Relaxed structures from a DFT study of the reaction SiH2* → SiH* + H* (decomposition of an adsorbed fragment; the group's H moves to a surface Si atom that is two bonds from its site) bridging the two atoms of one dimer (Ge and Ge) on otherwise clean Si(001)-2×1

They can include metastable forms and reference structures, such as a clean host or a free molecule. Learned potentials proposed many of the starting structures, and made any amorphous part.

A slab (Ge2H34Si111), relaxed in r2SCAN+rVV10 with the first 64 atoms held:
147
Lattice="15.3748 0 0 0 15.3748 0 0 0 25" pbc="T T F"
H 1.922 0.789 6
H 5.766 0.789 6
H 9.609 0.789 6
H 13.453 0.789 6
H 1.922 3.055 6
H 5.766 3.055 6
H 9.609 3.055 6
H 13.453 3.055 6
H 1.922 4.633 6
H 5.766 4.633 6
H 9.609 4.633 6
H 13.453 4.633 6
H 1.922 6.899 6
H 5.766 6.899 6
H 9.609 6.899 6
H 13.453 6.899 6
H 1.922 8.476 6
H 5.766 8.476 6
H 9.609 8.476 6
H 13.453 8.476 6
H 1.922 10.742 6
H 5.766 10.742 6
H 9.609 10.742 6
H 13.453 10.742 6
H 1.922 12.32 6
H 5.766 12.32 6
H 9.609 12.32 6
H 13.453 12.32 6
H 1.922 14.586 6
H 5.766 14.586 6
H 9.609 14.586 6
H 13.453 14.586 6
Si 1.922 1.922 6.968
Si 5.766 1.922 6.968
Si 9.609 1.922 6.968
Si 13.453 1.922 6.968
Si 1.922 5.766 6.968
Si 5.766 5.766 6.968
Si 9.609 5.766 6.968
Si 13.453 5.766 6.968
Si 1.922 9.609 6.968
Si 5.766 9.609 6.968
Si 9.609 9.609 6.968
Si 13.453 9.609 6.968
Si 1.922 13.453 6.968
Si 5.766 13.453 6.968
Si 9.609 13.453 6.968
Si 13.453 13.453 6.968
Si 0 1.922 8.327
Si 3.844 1.922 8.327
Si 7.687 1.922 8.327
Si 11.531 1.922 8.327
Si 0 5.766 8.327
Si 3.844 5.766 8.327
Si 7.687 5.766 8.327
Si 11.531 5.766 8.327
Si 0 9.609 8.327
Si 3.844 9.609 8.327
Si 7.687 9.609 8.327
Si 11.531 9.609 8.327
Si 0 13.453 8.327
Si 3.844 13.453 8.327
Si 7.687 13.453 8.327
Si 11.531 13.453 8.327
Si 3.866 -0.001 9.685
Si 7.632 0.001 9.688
Si 11.551 0.001 9.685
Si 3.898 3.841 9.674
Si 7.661 3.843 9.677
Si 11.58 3.846 9.685
Si 15.355 3.843 9.68
Si 3.86 7.69 9.685
Si 7.643 7.685 9.697
Si 11.544 7.685 9.693
Si 15.31 7.69 9.68
Si 3.902 11.534 9.677
Si 7.674 11.532 9.686
Si 11.592 11.529 9.684
Si 15.356 11.531 9.686
Si 15.321 15.371 9.674
Si 1.947 3.843 10.937
Si 9.618 3.864 10.941
Si 1.889 7.691 10.939
Si 1.952 11.531 10.94
Si 9.639 11.51 10.949
Si 1.896 15.373 10.939
Si 9.587 0 10.956
Si 9.59 7.682 10.985
Si 5.78 3.834 11.123
Si 13.477 3.845 11.13
Si 5.741 7.698 11.136
Si 13.429 7.699 11.14
Si 5.787 11.542 11.126
Si 13.48 11.527 11.143
Si 5.743 15.372 11.144
Si 13.439 15.361 11.124
Si 1.927 1.921 12.263
Si 9.598 1.946 12.262
Si 9.62 5.749 12.318
Si 1.916 5.766 12.262
Si 1.915 9.611 12.27
Si 9.638 9.6 12.309
Si 9.623 13.444 12.277
Si 1.927 13.453 12.268
Si 5.761 1.922 12.546
Si 13.487 1.908 12.514
Si 5.73 5.759 12.513
Si 13.464 5.767 12.531
Si 5.752 9.631 12.534
Si 13.458 13.452 12.548
Si 13.433 9.617 12.564
Si 5.771 13.45 12.553
Si 11.462 1.942 13.741
Si 0.117 1.808 13.799
Si 7.79 1.833 13.796
Si 3.737 2.031 13.801
Si 3.726 5.659 13.794
Si 7.731 5.811 13.776
Si 11.455 5.766 13.794
Si 0.104 5.875 13.797
Si 0.095 9.505 13.802
Si 7.772 9.603 13.788
Si 3.734 9.726 13.801
Si 11.413 9.695 13.841
Si 3.742 13.346 13.805
Si 11.442 13.324 13.82
Si 7.803 13.547 13.805
Si 0.111 13.558 13.801
Si 2.855 0 14.536
Si 0.99 3.845 14.528
Si 2.853 7.694 14.53
Si 0.991 11.528 14.538
Si 10.524 15.334 14.523
Si 8.74 11.556 14.559
Si 8.495 3.852 14.705
Si 10.852 3.841 14.983
Ge 10.989 7.702 15.111
Si 8.308 0.004 15.234
Ge 8.173 7.683 15.162
Si 3.212 3.847 15.258
Si 0.629 7.689 15.255
Si 3.216 11.535 15.266
Si 10.957 11.524 15.3
Si 0.631 15.371 15.262
H 11.288 3.779 16.405
Si 9.644 7.42 17.05
H 9.636 8.916 17.328

A slab (Ge2H34Si111), relaxed in r2SCAN+rVV10 with the first 64 atoms held:
147
Lattice="15.3748 0 0 0 15.3748 0 0 0 25" pbc="T T F"
H 1.922 0.789 6
H 5.766 0.789 6
H 9.609 0.789 6
H 13.453 0.789 6
H 1.922 3.055 6
H 5.766 3.055 6
H 9.609 3.055 6
H 13.453 3.055 6
H 1.922 4.633 6
H 5.766 4.633 6
H 9.609 4.633 6
H 13.453 4.633 6
H 1.922 6.899 6
H 5.766 6.899 6
H 9.609 6.899 6
H 13.453 6.899 6
H 1.922 8.476 6
H 5.766 8.476 6
H 9.609 8.476 6
H 13.453 8.476 6
H 1.922 10.742 6
H 5.766 10.742 6
H 9.609 10.742 6
H 13.453 10.742 6
H 1.922 12.32 6
H 5.766 12.32 6
H 9.609 12.32 6
H 13.453 12.32 6
H 1.922 14.586 6
H 5.766 14.586 6
H 9.609 14.586 6
H 13.453 14.586 6
Si 1.922 1.922 6.968
Si 5.766 1.922 6.968
Si 9.609 1.922 6.968
Si 13.453 1.922 6.968
Si 1.922 5.766 6.968
Si 5.766 5.766 6.968
Si 9.609 5.766 6.968
Si 13.453 5.766 6.968
Si 1.922 9.609 6.968
Si 5.766 9.609 6.968
Si 9.609 9.609 6.968
Si 13.453 9.609 6.968
Si 1.922 13.453 6.968
Si 5.766 13.453 6.968
Si 9.609 13.453 6.968
Si 13.453 13.453 6.968
Si 0 1.922 8.327
Si 3.844 1.922 8.327
Si 7.687 1.922 8.327
Si 11.531 1.922 8.327
Si 0 5.766 8.327
Si 3.844 5.766 8.327
Si 7.687 5.766 8.327
Si 11.531 5.766 8.327
Si 0 9.609 8.327
Si 3.844 9.609 8.327
Si 7.687 9.609 8.327
Si 11.531 9.609 8.327
Si 0 13.453 8.327
Si 3.844 13.453 8.327
Si 7.687 13.453 8.327
Si 11.531 13.453 8.327
Si 3.865 0 9.687
Si 7.631 0.001 9.688
Si 11.548 -0.001 9.684
Si 3.899 3.841 9.676
Si 7.662 3.843 9.68
Si 11.579 3.845 9.687
Si 15.356 3.842 9.681
Si 3.864 7.688 9.684
Si 7.642 7.686 9.692
Si 11.55 7.688 9.687
Si 15.314 7.689 9.679
Si 3.9 11.535 9.674
Si 7.676 11.53 9.689
Si 11.586 11.527 9.69
Si 15.357 11.533 9.683
Si 15.318 15.372 9.676
Si 1.894 0 10.939
Si 1.949 3.843 10.938
Si 9.618 3.852 10.948
Si 1.893 7.689 10.938
Si 1.951 11.534 10.938
Si 9.587 0.003 10.954
Si 9.596 7.681 10.968
Si 9.636 11.512 10.969
Si 5.742 0.003 11.146
Si 5.78 3.833 11.128
Si 13.476 3.842 11.13
Si 5.745 7.688 11.137
Si 13.431 7.696 11.137
Si 5.784 11.547 11.123
Si 13.481 11.536 11.137
Si 13.433 15.367 11.127
Si 1.922 1.922 12.266
Si 9.579 1.934 12.268
Si 1.919 5.766 12.263
Si 9.61 5.763 12.291
Si 1.919 9.611 12.263
Si 9.634 9.582 12.317
Si 9.612 13.45 12.28
Si 1.923 13.454 12.267
Si 13.471 1.911 12.525
Si 5.746 5.754 12.525
Si 13.463 5.763 12.529
Si 5.737 9.63 12.518
Si 13.454 9.623 12.547
Si 13.456 13.456 12.549
Si 5.77 1.922 12.557
Si 5.766 13.454 12.551
Si 0.108 1.809 13.801
Si 7.801 1.852 13.806
Si 11.436 1.948 13.75
Si 3.737 2.031 13.8
Si 3.732 5.655 13.797
Si 7.768 5.737 13.762
Si 11.438 5.731 13.768
Si 0.104 5.874 13.795
Si 0.105 9.505 13.796
Si 7.748 9.611 13.775
Si 3.73 9.725 13.799
Si 11.443 9.711 13.82
Si 3.737 13.348 13.803
Si 11.434 13.345 13.815
Si 0.108 13.56 13.802
Si 7.792 13.566 13.813
Si 2.852 0.003 14.536
Si 0.985 3.843 14.531
Si 2.855 7.689 14.528
Si 0.992 11.531 14.536
Si 10.497 15.344 14.535
Si 8.717 11.572 14.553
Si 8.408 3.819 14.925
Si 10.795 3.835 15.001
Ge 10.997 7.696 15.034
Ge 8.235 7.667 15.072
Si 8.285 0.015 15.247
Si 3.208 3.844 15.258
Si 0.63 7.689 15.252
Si 3.216 11.535 15.265
Si 10.934 11.532 15.257
Si 0.628 15.373 15.264
H 11.342 3.809 16.386
Si 9.645 7.653 16.99
H 9.634 9.166 17.123

A slab (Ge2H34Si111), relaxed in r2SCAN+rVV10 with the first 64 atoms held:
147
Lattice="15.3748 0 0 0 15.3748 0 0 0 25" pbc="T T F"
H 1.922 0.789 6
H 5.766 0.789 6
H 9.609 0.789 6
H 13.453 0.789 6
H 1.922 3.055 6
H 5.766 3.055 6
H 9.609 3.055 6
H 13.453 3.055 6
H 1.922 4.633 6
H 5.766 4.633 6
H 9.609 4.633 6
H 13.453 4.633 6
H 1.922 6.899 6
H 5.766 6.899 6
H 9.609 6.899 6
H 13.453 6.899 6
H 1.922 8.476 6
H 5.766 8.476 6
H 9.609 8.476 6
H 13.453 8.476 6
H 1.922 10.742 6
H 5.766 10.742 6
H 9.609 10.742 6
H 13.453 10.742 6
H 1.922 12.32 6
H 5.766 12.32 6
H 9.609 12.32 6
H 13.453 12.32 6
H 1.922 14.586 6
H 5.766 14.586 6
H 9.609 14.586 6
H 13.453 14.586 6
Si 1.922 1.922 6.968
Si 5.766 1.922 6.968
Si 9.609 1.922 6.968
Si 13.453 1.922 6.968
Si 1.922 5.766 6.968
Si 5.766 5.766 6.968
Si 9.609 5.766 6.968
Si 13.453 5.766 6.968
Si 1.922 9.609 6.968
Si 5.766 9.609 6.968
Si 9.609 9.609 6.968
Si 13.453 9.609 6.968
Si 1.922 13.453 6.968
Si 5.766 13.453 6.968
Si 9.609 13.453 6.968
Si 13.453 13.453 6.968
Si 0 1.922 8.327
Si 3.844 1.922 8.327
Si 7.687 1.922 8.327
Si 11.531 1.922 8.327
Si 0 5.766 8.327
Si 3.844 5.766 8.327
Si 7.687 5.766 8.327
Si 11.531 5.766 8.327
Si 0 9.609 8.327
Si 3.844 9.609 8.327
Si 7.687 9.609 8.327
Si 11.531 9.609 8.327
Si 0 13.453 8.327
Si 3.844 13.453 8.327
Si 7.687 13.453 8.327
Si 11.531 13.453 8.327
Si 3.866 0 9.685
Si 11.551 -0.001 9.685
Si 15.321 0.003 9.674
Si 3.902 3.841 9.675
Si 7.675 3.844 9.686
Si 11.591 3.846 9.686
Si 15.355 3.843 9.686
Si 3.861 7.685 9.683
Si 7.644 7.69 9.697
Si 11.545 7.689 9.693
Si 15.311 7.684 9.68
Si 3.897 11.534 9.674
Si 7.661 11.531 9.677
Si 11.581 11.528 9.685
Si 15.356 11.532 9.68
Si 7.633 15.373 9.688
Si 1.896 0.002 10.938
Si 1.951 3.844 10.938
Si 1.891 7.685 10.939
Si 1.948 11.532 10.937
Si 9.617 11.511 10.942
Si 9.587 -0.001 10.956
Si 9.639 3.864 10.953
Si 9.591 7.693 10.986
Si 5.743 0.001 11.144
Si 13.439 0.014 11.124
Si 5.787 3.832 11.124
Si 13.479 3.847 11.144
Si 5.741 7.677 11.134
Si 13.43 7.675 11.14
Si 5.779 11.541 11.122
Si 13.478 11.53 11.13
Si 1.927 1.923 12.265
Si 9.621 1.928 12.277
Si 1.919 5.764 12.268
Si 9.638 5.777 12.313
Si 1.918 9.609 12.261
Si 9.62 9.627 12.319
Si 9.599 13.428 12.263
Si 1.928 13.454 12.263
Si 5.749 5.744 12.528
Si 5.73 9.616 12.511
Si 13.467 9.608 12.53
Si 5.761 13.451 12.546
Si 13.487 13.468 12.513
Si 5.769 1.924 12.55
Si 13.457 1.923 12.55
Si 13.436 5.758 12.565
Si 11.463 13.433 13.741
Si 0.112 1.817 13.799
Si 7.799 1.824 13.804
Si 3.741 2.029 13.803
Si 11.439 2.047 13.821
Si 3.736 5.651 13.801
Si 11.416 5.678 13.843
Si 7.765 5.767 13.785
Si 0.101 5.87 13.798
Si 0.107 9.499 13.797
Si 7.73 9.567 13.773
Si 11.458 9.611 13.79
Si 3.727 9.718 13.794
Si 3.738 13.345 13.802
Si 7.791 13.536 13.796
Si 0.116 13.566 13.799
Si 2.859 0 14.538
Si 10.524 0.038 14.528
Si 0.994 3.847 14.536
Si 2.859 7.683 14.532
Si 0.991 11.53 14.529
Si 8.728 3.814 14.564
Si 8.497 11.52 14.714
Si 10.856 11.534 14.981
Ge 8.172 7.689 15.149
Ge 10.989 7.675 15.105
Si 8.305 15.367 15.23
Si 0.634 0.004 15.259
Si 3.218 3.841 15.264
Si 10.945 3.848 15.296
Si 0.633 7.685 15.252
Si 3.214 11.53 15.26
H 11.299 11.594 16.401
Si 9.635 7.949 17.039
H 9.632 6.454 17.322

A slab (Ge2H34Si111), relaxed in r2SCAN+rVV10 with the first 64 atoms held:
147
Lattice="15.3748 0 0 0 15.3748 0 0 0 25" pbc="T T F"
H 1.922 0.789 6
H 5.766 0.789 6
H 9.609 0.789 6
H 13.453 0.789 6
H 1.922 3.055 6
H 5.766 3.055 6
H 9.609 3.055 6
H 13.453 3.055 6
H 1.922 4.633 6
H 5.766 4.633 6
H 9.609 4.633 6
H 13.453 4.633 6
H 1.922 6.899 6
H 5.766 6.899 6
H 9.609 6.899 6
H 13.453 6.899 6
H 1.922 8.476 6
H 5.766 8.476 6
H 9.609 8.476 6
H 13.453 8.476 6
H 1.922 10.742 6
H 5.766 10.742 6
H 9.609 10.742 6
H 13.453 10.742 6
H 1.922 12.32 6
H 5.766 12.32 6
H 9.609 12.32 6
H 13.453 12.32 6
H 1.922 14.586 6
H 5.766 14.586 6
H 9.609 14.586 6
H 13.453 14.586 6
Si 1.922 1.922 6.968
Si 5.766 1.922 6.968
Si 9.609 1.922 6.968
Si 13.453 1.922 6.968
Si 1.922 5.766 6.968
Si 5.766 5.766 6.968
Si 9.609 5.766 6.968
Si 13.453 5.766 6.968
Si 1.922 9.609 6.968
Si 5.766 9.609 6.968
Si 9.609 9.609 6.968
Si 13.453 9.609 6.968
Si 1.922 13.453 6.968
Si 5.766 13.453 6.968
Si 9.609 13.453 6.968
Si 13.453 13.453 6.968
Si 0 1.922 8.327
Si 3.844 1.922 8.327
Si 7.687 1.922 8.327
Si 11.531 1.922 8.327
Si 0 5.766 8.327
Si 3.844 5.766 8.327
Si 7.687 5.766 8.327
Si 11.531 5.766 8.327
Si 0 9.609 8.327
Si 3.844 9.609 8.327
Si 7.687 9.609 8.327
Si 11.531 9.609 8.327
Si 0 13.453 8.327
Si 3.844 13.453 8.327
Si 7.687 13.453 8.327
Si 11.531 13.453 8.327
Si 3.866 0 9.687
Si 7.631 -0.001 9.688
Si 11.548 0 9.684
Si 15.317 0.002 9.676
Si 3.901 3.84 9.674
Si 7.676 3.845 9.689
Si 11.585 3.847 9.69
Si 15.357 3.842 9.682
Si 3.863 7.687 9.685
Si 7.642 7.688 9.692
Si 11.55 7.686 9.687
Si 15.314 7.685 9.679
Si 3.9 11.534 9.676
Si 7.662 11.531 9.68
Si 11.579 11.529 9.686
Si 15.357 11.532 9.681
Si 1.894 0 10.938
Si 1.951 3.842 10.938
Si 1.893 7.686 10.938
Si 1.95 11.532 10.938
Si 9.619 11.523 10.947
Si 9.636 3.862 10.969
Si 9.595 7.692 10.968
Si 9.586 15.372 10.954
Si 13.433 0.008 11.127
Si 5.785 3.827 11.123
Si 13.481 3.839 11.137
Si 5.745 7.686 11.137
Si 13.431 7.679 11.137
Si 5.78 11.542 11.129
Si 13.477 11.532 11.129
Si 5.743 15.372 11.147
Si 1.922 1.922 12.265
Si 9.61 1.925 12.28
Si 1.918 5.764 12.264
Si 9.633 5.791 12.318
Si 1.919 9.609 12.263
Si 9.612 9.612 12.289
Si 9.581 13.44 12.269
Si 1.922 13.454 12.265
Si 13.455 1.919 12.548
Si 5.737 5.744 12.518
Si 13.454 5.752 12.547
Si 5.745 9.62 12.526
Si 13.464 9.611 12.53
Si 13.471 13.463 12.523
Si 5.766 1.921 12.554
Si 5.77 13.453 12.557
Si 0.107 1.813 13.801
Si 7.793 1.807 13.815
Si 3.735 2.028 13.802
Si 11.434 2.032 13.813
Si 3.73 5.651 13.799
Si 11.443 5.664 13.819
Si 7.747 5.76 13.775
Si 0.105 5.868 13.797
Si 0.105 9.499 13.796
Si 7.769 9.635 13.76
Si 11.439 9.644 13.767
Si 3.732 9.721 13.798
Si 3.737 13.346 13.8
Si 11.438 13.427 13.75
Si 7.802 13.526 13.807
Si 0.107 13.562 13.8
Si 2.847 -0.002 14.533
Si 10.501 0.032 14.535
Si 0.991 3.842 14.536
Si 2.855 7.686 14.529
Si 0.986 11.53 14.532
Si 8.717 3.801 14.557
Si 8.412 11.556 14.917
Ge 10.996 7.678 15.032
Si 10.799 11.541 15.001
Ge 8.242 7.705 15.067
Si 8.29 15.359 15.25
Si 0.623 0 15.263
Si 3.215 3.84 15.264
Si 10.934 3.843 15.256
Si 0.63 7.684 15.254
Si 3.209 11.533 15.258
H 11.345 11.567 16.387
Si 9.645 7.714 16.989
H 9.635 6.201 17.118

A slab (Ge2H36Si111), relaxed in r2SCAN+rVV10 with the first 64 atoms held:
149
Lattice="15.3748 0 0 0 15.3748 0 0 0 25" pbc="T T F"
H 1.922 0.789 6
H 5.766 0.789 6
H 9.609 0.789 6
H 13.453 0.789 6
H 1.922 3.055 6
H 5.766 3.055 6
H 9.609 3.055 6
H 13.453 3.055 6
H 1.922 4.633 6
H 5.766 4.633 6
H 9.609 4.633 6
H 13.453 4.633 6
H 1.922 6.899 6
H 5.766 6.899 6
H 9.609 6.899 6
H 13.453 6.899 6
H 1.922 8.476 6
H 5.766 8.476 6
H 9.609 8.476 6
H 13.453 8.476 6
H 1.922 10.742 6
H 5.766 10.742 6
H 9.609 10.742 6
H 13.453 10.742 6
H 1.922 12.32 6
H 5.766 12.32 6
H 9.609 12.32 6
H 13.453 12.32 6
H 1.922 14.586 6
H 5.766 14.586 6
H 9.609 14.586 6
H 13.453 14.586 6
Si 1.922 1.922 6.968
Si 5.766 1.922 6.968
Si 9.609 1.922 6.968
Si 13.453 1.922 6.968
Si 1.922 5.766 6.968
Si 5.766 5.766 6.968
Si 9.609 5.766 6.968
Si 13.453 5.766 6.968
Si 1.922 9.609 6.968
Si 5.766 9.609 6.968
Si 9.609 9.609 6.968
Si 13.453 9.609 6.968
Si 1.922 13.453 6.968
Si 5.766 13.453 6.968
Si 9.609 13.453 6.968
Si 13.453 13.453 6.968
Si 0 1.922 8.327
Si 3.844 1.922 8.327
Si 7.687 1.922 8.327
Si 11.531 1.922 8.327
Si 0 5.766 8.327
Si 3.844 5.766 8.327
Si 7.687 5.766 8.327
Si 11.531 5.766 8.327
Si 0 9.609 8.327
Si 3.844 9.609 8.327
Si 7.687 9.609 8.327
Si 11.531 9.609 8.327
Si 0 13.453 8.327
Si 3.844 13.453 8.327
Si 7.687 13.453 8.327
Si 11.531 13.453 8.327
Si 3.873 0.002 9.689
Si 7.652 0.002 9.694
Si 11.566 -0.001 9.681
Si 15.324 0 9.677
Si 3.892 3.843 9.675
Si 7.65 3.843 9.675
Si 11.571 3.84 9.688
Si 15.346 3.842 9.69
Si 3.879 7.686 9.695
Si 7.648 7.687 9.696
Si 11.557 7.689 9.685
Si 15.324 7.688 9.678
Si 3.89 11.531 9.672
Si 7.653 11.531 9.671
Si 11.579 11.533 9.684
Si 15.344 11.533 9.689
Si 1.9 0 10.941
Si 1.944 3.844 10.941
Si 9.603 3.845 10.939
Si 1.901 7.687 10.941
Si 1.943 11.531 10.938
Si 9.609 11.525 10.926
Si 9.608 7.696 10.968
Si 9.618 15.37 10.958
Si 5.759 0.008 11.145
Si 5.771 3.844 11.126
Si 13.459 3.835 11.145
Si 13.439 7.691 11.131
Si 5.773 11.53 11.116
Si 13.463 11.54 11.148
Si 13.446 15.372 11.133
Si 5.764 7.681 11.161
Si 1.921 1.922 12.268
Si 9.605 1.927 12.28
Si 1.926 5.766 12.27
Si 9.584 5.76 12.269
Si 1.923 9.61 12.266
Si 9.607 9.626 12.273
Si 9.639 13.435 12.256
Si 1.921 13.451 12.266
Si 5.765 1.934 12.55
Si 13.465 5.764 12.535
Si 5.764 9.627 12.542
Si 13.456 9.61 12.544
Si 5.75 13.447 12.525
Si 13.451 1.91 12.554
Si 5.78 5.742 12.561
Si 13.444 13.465 12.559
Si 7.789 13.42 13.745
Si 0.106 1.809 13.804
Si 11.426 1.804 13.817
Si 3.738 2.038 13.803
Si 7.784 2.042 13.819
Si 7.822 5.64 13.803
Si 3.745 5.654 13.803
Si 11.425 5.765 13.764
Si 0.108 5.875 13.803
Si 0.107 9.502 13.801
Si 3.74 9.723 13.799
Si 7.805 9.663 13.771
Si 11.41 9.655 13.767
Si 3.737 13.341 13.798
Si 11.403 13.518 13.799
Si 0.105 13.561 13.8
Si 2.866 0.002 14.532
Si 8.71 0.034 14.53
Si 0.983 3.842 14.536
Si 2.866 7.688 14.532
Si 0.993 11.532 14.535
Si 10.493 3.794 14.567
Ge 8.204 7.667 14.989
Ge 10.978 7.703 15.047
Si 8.44 11.554 15.021
Si 10.843 11.572 15.005
Si 10.92 15.352 15.242
Si 3.206 3.846 15.264
Si 8.276 3.841 15.287
Si 0.638 7.689 15.258
Si 3.22 11.532 15.266
Si 0.644 15.371 15.257
H 11.374 11.548 16.4
H 7.874 11.577 16.401
Si 9.54 7.707 16.902
H 9.565 8.969 17.679
H 9.578 6.497 17.757

A slab (Ge2H34Si111), relaxed in r2SCAN+rVV10 with the first 64 atoms held:
147
Lattice="15.3748 0 0 0 15.3748 0 0 0 25" pbc="T T F"
H 1.922 0.789 6
H 5.766 0.789 6
H 9.609 0.789 6
H 13.453 0.789 6
H 1.922 3.055 6
H 5.766 3.055 6
H 9.609 3.055 6
H 13.453 3.055 6
H 1.922 4.633 6
H 5.766 4.633 6
H 9.609 4.633 6
H 13.453 4.633 6
H 1.922 6.899 6
H 5.766 6.899 6
H 9.609 6.899 6
H 13.453 6.899 6
H 1.922 8.476 6
H 5.766 8.476 6
H 9.609 8.476 6
H 13.453 8.476 6
H 1.922 10.742 6
H 5.766 10.742 6
H 9.609 10.742 6
H 13.453 10.742 6
H 1.922 12.32 6
H 5.766 12.32 6
H 9.609 12.32 6
H 13.453 12.32 6
H 1.922 14.586 6
H 5.766 14.586 6
H 9.609 14.586 6
H 13.453 14.586 6
Si 1.922 1.922 6.968
Si 5.766 1.922 6.968
Si 9.609 1.922 6.968
Si 13.453 1.922 6.968
Si 1.922 5.766 6.968
Si 5.766 5.766 6.968
Si 9.609 5.766 6.968
Si 13.453 5.766 6.968
Si 1.922 9.609 6.968
Si 5.766 9.609 6.968
Si 9.609 9.609 6.968
Si 13.453 9.609 6.968
Si 1.922 13.453 6.968
Si 5.766 13.453 6.968
Si 9.609 13.453 6.968
Si 13.453 13.453 6.968
Si 0 1.922 8.327
Si 3.844 1.922 8.327
Si 7.687 1.922 8.327
Si 11.531 1.922 8.327
Si 0 5.766 8.327
Si 3.844 5.766 8.327
Si 7.687 5.766 8.327
Si 11.531 5.766 8.327
Si 0 9.609 8.327
Si 3.844 9.609 8.327
Si 7.687 9.609 8.327
Si 11.531 9.609 8.327
Si 0 13.453 8.327
Si 3.844 13.453 8.327
Si 7.687 13.453 8.327
Si 11.531 13.453 8.327
Si 3.873 0.001 9.689
Si 7.652 0.001 9.694
Si 15.326 0 9.674
Si 3.89 3.841 9.671
Si 7.656 3.847 9.683
Si 11.566 3.845 9.696
Si 15.347 3.84 9.686
Si 3.877 7.685 9.691
Si 7.65 7.687 9.697
Si 11.557 7.689 9.683
Si 15.327 7.687 9.673
Si 3.888 11.532 9.67
Si 7.655 11.53 9.676
Si 11.571 11.531 9.692
Si 15.344 11.534 9.687
Si 11.569 15.373 9.678
Si 1.9 0 10.94
Si 1.944 3.841 10.939
Si 1.902 7.686 10.938
Si 1.941 11.532 10.938
Si 9.62 0 10.952
Si 9.603 3.864 10.969
Si 9.61 7.699 10.97
Si 9.603 11.53 10.95
Si 5.759 0.004 11.146
Si 5.767 3.836 11.12
Si 13.464 3.829 11.14
Si 13.445 7.688 11.12
Si 5.768 11.532 11.112
Si 13.464 11.542 11.145
Si 13.45 15.372 11.128
Si 5.759 7.677 11.153
Si 1.923 1.921 12.268
Si 9.613 1.927 12.278
Si 1.924 5.764 12.264
Si 9.589 5.795 12.316
Si 1.92 9.609 12.262
Si 9.611 9.619 12.292
Si 9.644 13.449 12.272
Si 1.92 13.452 12.266
Si 5.764 1.929 12.548
Si 5.762 5.734 12.544
Si 13.478 5.761 12.518
Si 5.748 9.625 12.527
Si 13.466 9.606 12.529
Si 5.747 13.443 12.529
Si 13.453 1.906 12.551
Si 13.447 13.468 12.555
Si 0.106 1.804 13.803
Si 11.431 1.795 13.813
Si 3.738 2.033 13.802
Si 7.789 2.023 13.805
Si 3.738 5.648 13.798
Si 7.775 5.647 13.81
Si 11.47 5.775 13.781
Si 0.111 5.871 13.795
Si 0.107 9.498 13.796
Si 7.77 9.637 13.767
Si 11.441 9.644 13.765
Si 3.733 9.72 13.796
Si 3.734 13.339 13.8
Si 7.778 13.412 13.764
Si 11.417 13.524 13.803
Si 0.104 13.563 13.8
Si 2.863 -0.001 14.534
Si 8.714 0.019 14.535
Si 0.983 3.837 14.532
Si 10.52 3.799 14.547
Si 2.859 7.683 14.525
Si 0.984 11.531 14.531
Ge 8.202 7.666 15.016
Si 8.477 11.526 14.952
Si 10.873 11.566 14.989
Ge 10.947 7.715 15.074
Si 8.304 3.832 15.244
Si 3.205 3.843 15.262
Si 0.634 7.685 15.255
Si 3.208 11.527 15.261
Si 0.641 15.37 15.261
Si 10.927 15.352 15.252
H 11.387 11.541 16.388
Si 9.542 7.708 16.989
H 9.572 6.195 17.113
